Relaxed structures: amorphous Ge41As26Se20S13

A learned potential made each cell by melting and quenching, and DFT then relaxed it at 0 K.

A cell of the glass, with its volume free (26 As, 41 Ge, 13 S and 20 Se atoms), relaxed in r2SCAN+rVV10:
100
Lattice="13.595 0 0 0 13.595 0 0 0 13.595" pbc="T T T"
Se 10.972 7.328 0.149
Se 4.691 12.489 0.1
Ge 12.631 0.574 0.305
Se 10.223 13.583 0.47
Se 12.657 10.931 0.949
Se 12.48 2.821 1.079
Ge 8.555 3.651 1.131
Se 6.576 2.231 1.346
As 2.492 9.375 1.339
As 1.7 7.047 1.383
As 6.077 9.406 1.511
Ge 0.6 12.751 1.767
Ge 10.316 2.039 1.903
Se 5.264 5.735 1.926
Ge 7.223 7.254 1.948
Se 2.898 2.026 2.148
Ge 0.363 9.698 2.528
S 7.416 12.639 2.739
Se 9.809 9.792 2.935
Ge 1.485 3.883 3.095
Ge 3.099 6.034 3.128
As 13.5 7.374 3.122
Ge 4.148 9.456 3.118
Ge 7.55 10.441 3.084
S 8.324 4.334 3.346
Ge 10.178 5.911 3.397
Ge 5.9 3.953 3.651
Se 3.755 11.718 3.86
S 13.129 1.366 3.984
As 10.755 11.83 4.011
S 11.639 4.285 4.163
Ge 10.953 2.097 4.346
Ge 7.301 7.416 4.486
As 0.758 10.742 4.718
As 3.551 7.797 4.831
Ge 7.305 13.181 4.909
S 7.424 1.772 5.088
As 1.155 8.272 5.148
Se 6.803 9.668 5.26
As 2.515 3.628 5.402
S 6.105 5.782 5.546
As 12.027 10.353 5.543
Se 9.393 6.942 5.647
As 0.173 0.07 5.698
Ge 5.082 12.391 5.722
As 9.353 12.395 5.976
S 4.291 0.865 6.156
Ge 9.454 1.421 6.346
Ge 2.108 1.474 6.413
As 1.191 5.427 6.383
Ge 8.106 4.881 6.518
As 12.328 6.045 6.531
As 12.076 0.654 7.382
Ge 12.034 11.759 7.607
As 11.117 4.373 7.909
Ge 5.65 11.571 8.069
As 13.289 7.636 8.235
S 7.212 13.24 8.331
Se 4.365 4.882 8.528
Se 6.791 9.497 8.463
Se 0.588 11.254 8.528
Se 7.714 6.241 8.725
Se 2.192 1.747 8.777
Ge 0.996 5.607 8.808
Se 3.097 8.494 8.796
As 10.178 10.52 8.761
Ge 13.479 1.604 9.209
S 6.983 2.604 9.468
Ge 10.015 5.966 9.518
As 12.854 3.98 9.588
Ge 8.831 12.395 9.628
As 3.922 12.186 9.686
Ge 3.072 6.337 9.949
Ge 6.206 4.633 9.953
Ge 11.801 7.661 10.167
S 10.148 0.461 10.292
Ge 3.386 9.974 10.612
Ge 6.846 9.489 10.83
Ge 13.511 11.427 10.805
As 11.347 10.046 10.882
S 9.679 4.639 11.313
As 13.413 0.368 11.429
Ge 6.809 1.523 11.463
S 8.5 8.183 11.531
Ge 5.446 12.997 11.463
Se 7.608 11.654 11.672
As 2.26 0.519 11.813
S 4.972 8.995 11.911
Ge 11.962 4.237 12.007
Ge 9.324 1.643 12.14
As 12.738 6.708 12.197
As 1.523 10.212 12.215
As 5.804 5.221 12.314
Se 1.846 4.223 12.38
Ge 3.375 6.226 12.489
Ge 5.396 2.88 12.937
Ge 9.839 9.538 13.028
Ge 8.479 5.954 13.255
Ge 2.956 2.39 13.381
Ge 2.281 12.277 13.417

A cell of the glass, with its volume free (26 As, 41 Ge, 13 S and 20 Se atoms), relaxed in r2SCAN+rVV10:
100
Lattice="13.5589 0 0 0 13.5589 0 0 0 13.5589" pbc="T T T"
Ge 11.485 1.585 0.057
S 3.961 2.987 0.109
Se 0.284 2.427 0.18
As 7.011 5.257 0.217
As 11.061 5.396 0.241
Se 11.946 12.7 0.242
Ge 1.452 6.451 0.694
S 3.112 13.062 0.754
Ge 13.321 4.669 0.892
Ge 11.632 7.743 0.895
S 3.131 9.868 1.017
As 8.571 12.495 1.143
Ge 4.952 4.542 1.413
As 6.854 8.668 1.515
Ge 6.51 11.134 1.52
S 0.143 7.828 1.927
Ge 4.425 8.279 2.011
As 12.475 11.292 2.188
Ge 3.264 6.097 2.293
Se 9.84 8.532 2.329
As 10.595 2.151 2.431
Ge 10.125 4.609 2.42
Ge 10.061 10.97 2.507
As 7.806 5.484 2.562
Ge 2.715 11.66 2.569
Ge 8.518 0.739 2.924
As 6.179 1.548 3.046
Se 0.599 0.799 3.373
As 13.442 4.593 3.374
As 6.109 3.95 3.546
Se 5.213 11.574 3.526
Ge 12.576 2.385 4.036
As 11.514 5.893 4.076
Ge 12.367 12.866 4.18
Ge 4.849 9.202 4.266
Ge 1.268 9.617 4.424
Ge 1.995 5.64 4.553
S 9.322 11.238 4.652
Se 2.801 3.262 4.854
Ge 9.023 13.403 5.132
Ge 5.719 0.931 5.467
As 13.201 7.813 5.453
As 6.938 9.064 5.493
As 11.236 9.258 5.564
Se 8.933 3.466 5.652
As 7.694 6.716 5.72
Se 0.389 11.612 5.73
S 3.2 9.299 5.762
Se 3.637 13.431 5.9
Ge 10.951 4.599 6.134
S 7.161 13.075 6.422
As 12.323 2.559 6.489
Ge 10.086 1.431 6.725
Ge 1.604 1.187 6.894
Se 5.994 2.93 6.934
As 4.144 6.216 6.948
Ge 9.608 7.848 6.911
Ge 3.727 3.792 6.976
Ge 12.384 10.595 7.383
Ge 12.93 7.111 7.723
Ge 2.831 11.378 7.75
As 6.445 6.352 7.906
As 6.172 8.842 7.867
Se 10.943 12.534 8.022
As 10.778 6.052 8.126
S 0.813 5.473 8.242
S 2.649 2.577 8.484
Se 8.465 9.284 8.518
Ge 8.691 1.759 8.834
Ge 2.605 6.702 8.84
Ge 6.17 1.532 9.025
Se 1.12 12.995 8.982
As 1.878 9.134 9.051
As 12.976 8.893 9.393
Se 4.852 11.564 9.389
S 9.162 3.814 9.512
S 12.447 2.164 9.973
Ge 11.758 13.456 10.136
Ge 4.136 0.313 10.172
S 5.638 3.347 10.433
Se 9.481 0.608 10.899
S 3.07 5.927 10.895
Ge 10.249 9.018 10.922
Ge 0.939 2.587 11.122
As 1.612 0.023 11.313
Ge 10.455 3.002 11.272
As 12.849 7.048 11.298
Se 5.588 8.281 11.308
As 2.01 9.689 11.418
Ge 4.355 10.306 11.417
Ge 13.207 11.93 11.623
Se 8.973 7.049 11.837
Se 5.938 0.014 12.027
Ge 1.626 7.288 11.959
Se 8.685 10.668 12.048
Ge 5.718 2.36 12.416
Ge 7.516 8.716 12.63
As 12.187 9.091 12.557
Se 7.742 2.964 13.509
Ge 4.671 11.701 13.474

A cell of the glass, with its volume free (26 As, 41 Ge, 13 S and 20 Se atoms), relaxed in r2SCAN+rVV10:
100
Lattice="13.6226 0 0 0 13.6226 0 0 0 13.6226" pbc="T T T"
As 13.061 4.184 0.169
S 11.689 7.93 0.74
Se 3.521 1.654 0.763
Ge 6.618 10.551 1.037
Ge 12.683 0.521 1.066
Ge 12.924 9.87 1.417
Ge 12.828 6.242 1.517
Ge 7.39 0.395 1.612
Ge 1.583 6.711 1.564
Se 1.756 9.089 1.6
Ge 5.1 6.432 1.735
As 8.601 11.855 1.741
Ge 4.926 0 1.776
Se 1.071 12.782 1.792
Ge 8.377 4.015 1.906
Se 5.931 4.075 1.864
Se 13.397 2.789 2.138
As 9.278 1.838 2.227
Se 6.898 7.57 2.951
Ge 3.163 6.172 3.349
Ge 5.707 9.778 3.306
Ge 11.272 3.554 3.365
Ge 2.105 0.713 3.57
Se 12.591 5.824 3.948
Ge 7.871 11.168 3.931
Se 4.099 12.907 3.883
Ge 3.01 9.881 4.114
Se 3.175 3.934 4.205
Se 8.807 5.003 4.284
Ge 5.55 4.132 4.409
As 10.05 9.034 4.513
S 12.157 0.342 4.6
Se 0.298 10.778 4.787
Ge 10.52 6.658 4.889
Se 6.39 1.973 5.049
As 2.366 7.61 5.12
Ge 6.723 6.366 5.249
S 8.87 12.53 5.279
Ge 0.548 13.205 5.291
Ge 11.912 2.416 5.537
Ge 12.002 9.791 5.901
S 0.242 3.383 6.205
As 8.314 9.063 6.258
S 3.603 10.366 6.718
As 4.018 6.84 6.765
As 3.189 0.468 7.034
S 6.103 12.417 7.174
Ge 6.841 2.47 7.336
As 10.928 6.126 7.256
As 5.257 8.904 7.446
Ge 8.745 11.352 7.391
As 10.5 1.697 7.509
As 8.991 3.701 7.592
As 12.659 7.977 7.592
Se 11.266 11.206 7.556
Ge 1.618 9.196 7.686
As 0.924 13.504 7.771
Ge 0.48 2.263 8.121
S 5.166 3.743 8.105
Ge 9.013 7.507 8.059
S 7.119 6.284 8.198
Ge 4.103 12.06 8.4
Ge 6.688 0.366 8.618
Ge 3.836 2.055 8.821
As 0.548 6.18 8.805
As 2.724 7.24 8.848
As 11.957 2.484 9.343
Se 1.318 10.71 9.57
Se 8.782 13.538 9.615
Se 1.969 3.201 9.732
Ge 11.831 8.628 9.867
As 8.754 4.096 10.014
S 12.239 12.746 9.999
Ge 5.299 8.889 10.082
S 6.923 10.592 10.137
As 4.975 0.587 10.397
As 11.12 4.556 10.453
Ge 6.801 6.906 10.479
As 9.602 7.699 10.493
Ge 8.494 1.855 11.011
As 13.539 7.173 10.994
Ge 11.897 10.796 11.089
Ge 11.955 0.885 11.291
Ge 1.561 9.07 11.32
Ge 8.487 9.676 11.44
Se 5.239 5.331 11.493
As 6.235 1.893 12.047
Ge 3.924 9.41 12.191
S 10.027 11.096 12.315
S 0.158 1.286 12.616
Se 0.098 10.626 12.685
As 7.081 13.335 12.831
As 10.099 1.392 12.887
Ge 10.816 3.749 12.855
Ge 4.267 6.961 12.931
Ge 2.251 13.423 13.244
S 2.335 5.791 13.275
Se 7.397 8.687 13.342
As 5.084 12.041 13.455
Se 9.038 5.221 13.59

A cell of the glass, with its volume free (26 As, 41 Ge, 13 S and 20 Se atoms), relaxed in r2SCAN+rVV10:
100
Lattice="13.6569 0 0 0 13.6569 0 0 0 13.6569" pbc="T T T"
As 3.506 7.646 0.153
Ge 9.311 4.639 0.328
Ge 8.729 0.963 0.416
As 4.38 3.313 0.515
Ge 8.191 8.279 0.475
Se 6.543 13.503 0.479
As 3.32 1.064 0.652
Ge 1.052 2.041 0.819
Se 10.268 6.853 0.767
S 13.608 7.459 0.906
Ge 1.753 6.084 1.021
Ge 2.612 9.921 1.049
Ge 6.795 11.278 1.219
As 12.233 12.748 1.601
As 9.02 10.355 1.678
Ge 12.674 10.24 2.306
S 5.623 2.863 2.457
S 9.11 0.308 2.615
Se 8.926 3.971 2.582
S 5.064 11.017 2.607
As 0.726 12.1 2.646
Ge 4.366 1.048 2.89
As 11.225 1.012 2.902
S 0.632 2.558 2.986
Ge 9.879 6.063 3.08
Ge 2.278 6.585 3.494
As 4.671 7.164 3.461
S 8.302 7.309 3.961
Ge 9.046 9.475 4.025
S 11.811 5.743 4.076
Ge 5.294 12.729 4.147
Ge 2.488 1.98 4.157
Se 1.572 8.759 4.224
Ge 11.524 9.7 4.627
As 5.529 5.287 4.764
Ge 0.048 12.82 4.893
As 11.261 13.208 4.883
As 3.944 9.006 5.027
S 1.571 5.348 5.345
Ge 3.492 3.973 5.361
As 3.214 12.099 5.42
Ge 7.573 12.63 5.417
Ge 11.966 7.443 5.596
Se 7.392 10.15 5.56
As 1.854 0.501 5.983
Se 8.975 4.019 6.055
Se 12.843 2.843 6.17
As 6.036 6.657 6.749
S 11.507 10.568 6.742
As 0.014 11.233 6.841
Ge 11.631 0.922 6.901
Ge 0.082 6.388 7.038
As 7.952 2.15 7.15
As 3.814 7.684 7.126
Se 10.26 7.442 7.326
Se 4.148 3.011 7.409
Ge 4.346 11.898 7.626
Se 6.421 13.008 7.584
Ge 10.147 5.13 7.812
Ge 12.486 4.373 7.953
As 13.318 13.273 8.222
Ge 5.42 4.895 8.325
S 0.725 7.911 8.527
As 9.846 1.348 8.558
Ge 4.555 9.576 8.611
As 9.449 12.525 8.718
Ge 7.253 3.513 9.102
Se 6.804 9.002 9.215
Se 3.201 13.242 9.239
Ge 2.256 4.569 9.489
Ge 1.335 11.674 9.827
Ge 11.653 12.436 9.803
Se 13.051 3.043 9.869
Se 9.068 4.873 9.897
S 4.22 5.894 9.913
Ge 0.905 6.558 10.35
S 12.138 10.39 10.532
Se 6.276 1.974 10.594
As 3.098 9.936 10.625
As 8.129 12.718 10.809
Ge 7.566 10.352 11.027
S 12.366 6.506 11.081
As 11.389 0.514 11.525
Se 2.684 3.226 11.567
Ge 12.733 4.451 11.812
Ge 2.025 8.149 11.865
Se 9.268 8.806 11.861
Ge 3.7 13.55 11.998
Se 1.257 12.602 12.255
As 9.824 12.648 12.642
Se 7.376 4.946 12.718
Ge 11.214 10.345 12.685
Ge 3.78 11.105 12.737
Ge 5.911 7.509 12.765
As 5.968 10.06 12.841
Ge 6.556 2.607 12.97
Ge 1.18 4.114 13.148
Ge 13.191 0.316 13.283
Se 11.17 3.345 13.279
As 0.49 9.333 13.38

A cell of the glass, with its volume free (26 As, 41 Ge, 13 S and 20 Se atoms), relaxed in r2SCAN+rVV10:
100
Lattice="13.5141 0 0 0 13.5141 0 0 0 13.5141" pbc="T T T"
Ge 0.012 3.248 0.088
Ge 2.503 0.679 0.647
Ge 5.788 2.719 0.655
As 8.464 12.265 0.734
As 8.132 9.799 1.018
Ge 11.735 11.019 0.992
Ge 0.04 0.98 1.074
As 5.27 5.042 1.21
Se 9.687 2.296 1.298
Ge 5.614 8.067 1.321
Se 0.231 9.8 1.473
Se 12.91 4.694 1.934
As 2.96 4.761 1.876
As 3 7.27 1.9
Ge 5.889 0.699 2.132
As 5.175 10.522 2.142
Ge 1.591 11.79 2.778
As 3.553 0.235 2.91
Ge 9.303 3.913 3.038
Se 10.165 6.19 3.105
Ge 8.069 13.204 3.098
S 3.19 10.054 3.224
Se 11.049 11.15 3.332
Ge 8.926 9.784 3.356
Ge 5.911 5.255 3.569
S 6.539 7.478 3.62
As 0.079 0.973 3.696
Ge 12.708 3.249 3.826
Ge 10.521 0.254 3.876
As 2.398 2.22 3.902
S 7.359 3.627 4.091
Ge 1.789 6.501 4.178
Se 12.865 7.923 4.151
Se 7.499 11.304 4.498
S 10.574 2.991 4.637
Ge 8.649 7.599 4.684
As 0.878 11.604 5.278
Se 4.386 5.513 5.41
Ge 4.169 9.509 5.431
Ge 11.584 6.17 5.504
Se 0.05 4.484 5.652
Ge 0.303 9.265 5.889
Se 6.498 0.778 5.952
Ge 13.014 0.091 6.052
S 2.269 8.167 6.084
Ge 2.901 1.869 6.334
As 3.135 11.714 6.281
As 10.691 12.939 6.339
Ge 4.497 0.253 7.187
Ge 4.04 3.91 7.272
S 7.913 4.501 7.287
As 10.068 1.558 7.453
Se 8.44 9.781 7.576
Se 12.272 9.354 7.71
Ge 0.934 1.141 7.767
Ge 7.901 0.481 7.869
As 9.131 6.239 8.019
S 5.385 7.795 8.283
Ge 6.246 3.618 8.574
As 2.606 5.442 8.563
Ge 2.652 11.513 8.674
As 13.365 3.014 8.92
Ge 7.537 7.979 8.88
Ge 8.511 11.786 8.893
S 1.002 12.888 9.264
Se 2.431 9.268 9.435
Se 4.775 12.129 9.56
As 6.674 1.454 9.749
Ge 0.103 8.986 9.656
Ge 10.508 0.975 9.838
Ge 4.478 6.402 9.845
S 10.519 12.247 9.924
As 10.059 5.201 10.082
Ge 1.806 3.813 10.274
S 13.274 6.859 10.256
Se 3.343 1.911 10.453
As 8.677 2.45 10.732
As 5.929 4.687 10.734
As 12.67 1.705 10.873
As 9.958 9.272 10.92
As 5.445 10.265 11.003
Se 7.554 11.52 11.071
Ge 11.192 7.149 11.159
Ge 8.043 5.805 11.297
As 7.733 8.227 11.3
Se 13.025 10.478 11.386
S 11.943 3.549 12.001
Se 4.211 7.474 11.999
Ge 3.705 2.405 12.777
Ge 1.382 9.734 12.81
Se 2.626 12.098 12.822
As 2.162 4.397 12.95
Ge 2.007 7.131 13.018
Ge 8.049 2.918 13.12
Ge 10.287 9.32 13.347
Ge 4.853 11.239 13.275
Se 12.102 13.03 13.276
S 8.448 5.139 13.396
S 11.324 7.294 13.437
As 6.314 13.206 13.395

A cell of the glass, with its volume free (26 As, 41 Ge, 13 S and 20 Se atoms), relaxed in r2SCAN+rVV10:
100
Lattice="13.6081 0 0 0 13.6081 0 0 0 13.6081" pbc="T T T"
S 1.021 5.768 0.057
As 3.01 2.099 0.225
Ge 9.386 0.724 0.336
Se 6.933 7.467 0.329
As 0.533 2.194 0.403
Ge 11.847 10.78 0.376
Ge 7.035 2.062 0.985
As 0.303 9.525 0.96
Ge 11.633 13.242 0.986
As 2.57 13.452 1.209
S 10.387 9.395 1.321
Se 3.29 7.803 1.39
Ge 8.326 5.485 1.52
Ge 4.27 11.627 1.551
Ge 8.377 10.704 1.768
S 10.133 3.303 2.646
As 12.078 4.486 2.695
Ge 13.575 2.506 2.776
Se 6.274 4.454 2.819
Ge 3.454 9.64 2.831
Se 6.037 12.551 2.957
Se 12.565 0.35 3.135
As 9.91 12.008 3.418
Ge 4.423 1.007 3.515
As 0.274 7.718 3.773
S 5.389 9.173 3.927
As 2.19 2.787 4.018
Se 8.942 6.739 4.23
As 8.533 0.26 4.335
As 2.875 12.774 4.401
As 1.531 9.803 4.454
Ge 10.066 2.163 4.637
As 2.234 6.517 4.683
Ge 7.271 5.129 4.817
As 9.314 10.101 4.882
As 12.303 4.569 5.141
Ge 5.746 11.116 5.052
As 1.299 0.809 5.343
Se 5.556 1.782 5.525
Ge 12.439 7.865 5.813
Ge 10.569 6.23 5.942
Se 12.854 11.85 5.901
Ge 12.185 2.068 5.973
As 2.97 8.475 6.05
Se 8.443 3.423 6.141
Ge 0.827 5.277 6.256
Ge 11.372 10.017 6.276
As 2.623 3.606 6.39
Se 5.612 5.65 6.396
As 3.817 11.928 6.437
As 7.873 11.124 6.575
Ge 9.051 13.294 6.686
Ge 6.148 8.008 6.857
Ge 11.53 13.493 7.055
Ge 4.471 0.565 7.263
As 2.152 1.487 7.589
S 8.263 7.578 7.841
Ge 9.551 4.919 7.93
As 13.278 6.761 7.864
Se 11.601 3.342 8.141
Ge 1.603 8.201 8.08
Ge 8.615 9.653 8.549
Se 10.978 9.905 8.612
Ge 8.038 0.626 8.708
Se 0.963 10.38 8.905
Ge 5.102 7.683 9.133
Se 12.803 13.484 9.076
As 5.745 13.442 9.29
Se 2.901 6.851 9.574
As 8.173 2.748 10.031
S 5.197 9.776 10.005
Ge 11.89 1.838 10.117
As 9.42 12.799 10.16
Se 4.226 3.36 10.274
Se 0.587 3.218 10.551
Se 6.477 6.121 10.553
Ge 7.348 9.985 10.681
Se 2.658 13.286 10.705
Ge 5.987 1.775 10.778
Ge 13.603 9.814 11.003
S 13.293 7.639 11.116
Ge 9.661 1.255 11.406
Ge 2.633 1.969 11.369
S 9.997 7.379 11.472
Ge 7.315 12.341 11.579
Ge 7.86 7.791 11.735
S 11.784 10.992 11.69
S 11.296 4.333 12.644
As 13.104 0.347 12.72
Ge 13.462 4.14 12.729
As 1.701 10.189 12.685
Ge 4.063 8.77 12.83
Ge 1.595 12.624 12.759
S 5.68 1.051 12.909
Ge 5.585 5.477 12.917
Se 7.711 3.994 13.098
S 5.168 10.785 13.321
Ge 13.028 7.429 13.374
S 8.791 12.139 13.443
Ge 10.616 6.504 13.559
